Relaxed surfaces of GaZnLiAs2 (P-4m2)

Miller indices refer to the conventional cell with roughly a = 4.1 Å, c = 5.8 Å. A slab's termination, or an adsorbate's site, needn't be the most stable one. Unless it was free, the lattice is the bulk crystal's, which may come from another functional.

A (112) slab (12 As, 6 Ga, 6 Li and 6 Zn atoms), relaxed in r2SCAN+rVV10:
30
Lattice="5.7285 0 0 0 8.1802 0 0 0 24.3221" pbc="T T F"
Li 5.545 1.899 6.671
As 1.545 0.075 6.934
As 1.264 4.14 6.871
Ga 2.48 6.107 7.497
Zn 2.567 2.239 7.574
Zn 0.118 0.085 9.012
Ga 0.099 4.159 9.049
As 4.373 6.185 9.049
Li 2.989 0.096 9.089
As 4.427 2.154 9.128
As 1.485 0.138 11.142
As 1.52 4.191 11.107
Li 0.056 6.237 11.137
Ga 2.939 2.154 11.151
Zn 2.942 6.271 11.161
Ga 0.075 0.166 13.171
As 4.349 2.182 13.18
Zn 0.078 4.229 13.161
Li 2.92 4.263 13.185
As 4.384 6.309 13.216
As 1.562 0.165 15.194
Li 0.125 2.223 15.233
Zn 2.982 2.235 15.31
As 1.509 4.315 15.273
Ga 2.963 6.341 15.273
Zn 5.431 0.08 16.749
Ga 5.344 4.393 16.825
As 4.409 2.245 17.389
As 4.129 6.36 17.451
Li 2.68 0.421 17.651

A (100) slab (16 As, 8 Ga, 8 Li and 8 Zn atoms), relaxed in r2SCAN+rVV10:
40
Lattice="4.0507 0 0 0 11.679 0 0 0 30.2627" pbc="T T F"
As 2.025 1.472 6.815
Li 0 3.246 6.801
Ga 0 0.425 7.632
As 0 4.382 8.947
Zn 2.025 2.96 9.054
As 0 10.193 9.076
Zn 2.025 8.972 9.376
Ga 0 5.717 10.942
Li 0 2.879 10.967
As 2.025 7.194 11.04
As 2.025 1.352 11.063
Li 0 8.65 11.217
Ga 0 11.622 11.198
As 0 4.359 13.049
Zn 2.025 2.867 13.063
Zn 2.025 8.684 13.139
As 0 10.162 13.174
As 2.025 1.362 15.118
Li 0 2.848 15.052
Ga 0 5.768 15.069
As 2.025 7.201 15.144
Li 0 8.688 15.21
Ga 0 11.608 15.193
Zn 2.025 2.845 17.124
As 0 4.323 17.089
Zn 2.025 8.707 17.2
As 0 10.199 17.214
Li 0 2.81 19.046
Ga 0 5.783 19.065
As 2.025 1.354 19.223
As 2.025 7.192 19.2
Li 0 8.718 19.296
Ga 0 11.556 19.321
Zn 2.025 3.133 20.887
As 0 4.353 21.187
Zn 2.025 8.8 21.209
As 0 10.221 21.315
Ga 0 6.265 22.631
As 2.025 7.311 23.448
Li 0 9.085 23.462

A (113) slab (28 As, 14 Ga, 14 Li and 14 Zn atoms), relaxed in r2SCAN+rVV10:
70
Lattice="5.7285 0 0 0 20.7784 0 0 0 25.3295" pbc="T T F"
As 4.055 1.463 7.215
As 1.256 11.668 7.204
Li 3.78 11.096 7.27
Zn 5.703 0.023 7.889
As 4.465 5.395 8.132
As 1.517 15.728 8.071
Li 2.817 7.334 8.221
Ga 2.336 13.472 8.248
Ga 5.367 3.2 8.269
Li 5.649 17.579 8.351
As 4.337 9.312 8.955
Zn 2.681 17.547 9.083
As 1.564 19.678 9.139
Zn 5.578 7.304 9.165
Ga 0.232 11.136 9.332
Ga 2.998 0.934 9.404
As 4.376 13.216 9.722
As 1.554 2.921 9.784
Zn 0.103 15.282 10.136
Zn 3.062 4.973 10.186
Li 3.019 15.242 10.217
Li 0.197 4.965 10.273
As 1.673 6.975 10.703
As 4.453 17.336 10.708
Ga 3.074 8.993 11.012
Ga 0.095 19.359 11.125
As 4.384 0.559 11.448
As 1.541 10.905 11.443
Li 0.046 12.887 11.776
Zn 2.962 12.924 11.816
Zn 0.119 2.582 11.866
Li 2.95 2.598 11.867
As 1.504 14.944 12.226
As 4.428 4.586 12.275
Ga 0.163 6.564 12.665
Ga 2.893 16.954 12.665
As 4.428 8.543 13.055
As 1.504 18.963 13.103
Zn 2.962 0.205 13.513
Zn 0.119 10.547 13.464
Li 2.95 10.531 13.463
Li 0.046 0.242 13.553
As 1.541 2.224 13.886
As 4.384 12.57 13.881
Ga 0.095 14.549 14.204
Ga 3.074 4.136 14.318
As 1.673 6.154 14.627
As 4.453 16.571 14.622
Li 0.197 8.164 15.057
Zn 3.062 8.156 15.143
Li 3.019 18.665 15.113
Zn 0.103 18.626 15.194
As 1.554 10.208 15.545
As 4.376 20.691 15.608
Ga 2.998 12.195 15.925
Ga 0.232 1.993 15.998
Zn 5.578 5.825 16.165
As 1.564 14.23 16.19
Zn 2.681 16.36 16.246
As 4.337 3.817 16.374
Li 5.649 16.329 16.979
Li 2.817 5.795 17.108
Ga 5.367 9.929 17.061
Ga 2.336 20.435 17.082
As 4.465 7.734 17.198
As 1.517 18.179 17.258
Zn 5.703 13.106 17.44
As 1.256 1.461 18.125
Li 3.78 2.033 18.06
As 4.055 11.666 18.115

A (201) slab (12 As, 6 Ga, 6 Li and 6 Zn atoms), relaxed in r2SCAN+rVV10 with the first 12 atoms held:
30
Lattice="4.0507 0 0 0 12.3615 0 0 0 25.5411" pbc="T T F"
Zn 2.025 0.768 10.857
Li 0 6.948 10.857
As 0 2.173 11.344
Ga 0 9.707 11.814
As 2.025 11.06 12.283
Li 0 0.104 12.771
Zn 2.025 6.285 12.771
As 0 7.69 13.258
Ga 0 2.862 13.727
As 2.025 4.216 14.197
Li 0 5.621 14.684
Zn 2.025 11.802 14.684
Zn 2.025 2.525 7.397
As 0 3.724 7.387
As 2.025 0.089 8.183
Ga 0 11.175 8.521
Li 0 1.616 8.917
Zn 2.025 7.69 9.221
As 0 8.967 9.325
Ga 0 4.181 9.785
As 2.025 5.533 10.333
As 0 0.823 15.15
Ga 0 8.454 15.704
As 2.025 9.826 16.166
Zn 2.025 5.17 16.58
Li 0 11.078 16.998
Ga 0 2.239 17.092
As 0 6.454 17.089
As 2.025 2.965 18.202
Li 0 4.685 18.742
